Relaxed surfaces of IrNi3As4S4 (P1)

Miller indices refer to the conventional cell with roughly a = 5.7 Å, b = 5.7 Å, c = 5.7 Å, alpha = 90.2°, beta = 90.0°, gamma = 90.0°. A slab's termination, or an adsorbate's site, needn't be the most stable one. Unless it was free, the lattice is the bulk crystal's, which may come from another functional.

A (100) slab (8 As, 2 Ir, 6 Ni and 8 S atoms), relaxed in r2SCAN with the first 12 atoms held:
24
Lattice="5.7136 0 0 0.0505 5.7241 0 0 0 24.2673" pbc="T T F"
As 2.151 3.53 10.027
As 5.032 5.029 10.058
Ni 2.792 0.018 10.756
Ni 5.68 2.83 10.752
S 0.608 0.664 11.347
S 3.459 2.199 11.381
S 0.637 3.507 12.886
S 3.474 5.064 12.893
Ni 2.805 2.891 13.525
Ir 5.648 0.003 13.555
As 4.981 2.238 14.244
As 2.156 0.681 14.261
S 0.823 3.451 7.177
S 3.646 4.898 7.183
Ni 2.892 2.89 7.911
Ir 0.066 5.58 7.901
As 2.255 0.61 8.383
As 5.077 2.153 8.379
As 2.266 3.538 15.947
As 5.162 5.074 15.916
Ni 2.886 0.114 16.392
Ni 0.068 2.773 16.379
S 0.836 0.765 17.089
S 3.694 2.138 17.094

A (010) slab (8 As, 2 Ir, 6 Ni and 8 S atoms), relaxed in r2SCAN with the first 12 atoms held:
24
Lattice="5.7136 0 0 -0.0296 5.7265 0 0 0 24.2691" pbc="T T F"
As 2.165 0.623 10.025
S 0.588 3.435 10.031
Ni 2.771 2.841 10.675
Ir 5.627 5.641 10.7
As 4.96 2.141 11.385
S 3.403 4.976 11.36
As 2.08 2.104 12.884
S 0.566 4.963 12.918
Ni 2.733 5.599 13.537
Ni 5.609 2.826 13.587
As 4.939 0.59 14.192
S 3.388 3.453 14.22
As 2.03 1.882 7.162
S 0.67 4.793 7.173
Ni 2.717 5.493 7.926
Ni -0.005 2.754 7.955
As 5.033 0.501 8.348
S 3.464 3.364 8.273
As 2.096 0.531 15.893
S 0.52 3.314 15.888
Ni 2.749 2.75 16.24
Ir 5.498 5.531 16.311
S 3.366 4.781 17.037
As 4.801 1.956 17.128

A (001) slab (8 As, 2 Ir, 6 Ni and 8 S atoms), relaxed in r2SCAN with the first 12 atoms held:
24
Lattice="5.7243 0 0 0.0213 5.7265 0 0 0 24.2106" pbc="T T F"
As 2.168 3.634 10.011
As 5.038 5.126 10.063
Ni 2.801 0.139 10.688
Ni 5.674 2.908 10.686
S 0.622 0.774 11.335
S 3.487 2.287 11.337
As 0.643 3.617 12.878
As 3.456 5.158 12.873
Ni 2.836 2.927 13.549
Ir 5.664 0.123 13.557
S 2.154 0.796 14.225
S 4.997 2.335 14.213
As 3.683 5.015 7.143
As 0.914 3.592 7.162
Ir 0.083 0.016 7.949
Ni 2.993 2.891 8.004
S 2.305 0.724 8.389
S 5.146 2.273 8.381
As 2.214 3.651 15.941
As 5.099 5.183 15.904
Ni 2.828 0.239 16.309
Ni 5.719 2.857 16.298
S 3.627 2.248 17.048
S 0.768 0.856 17.072
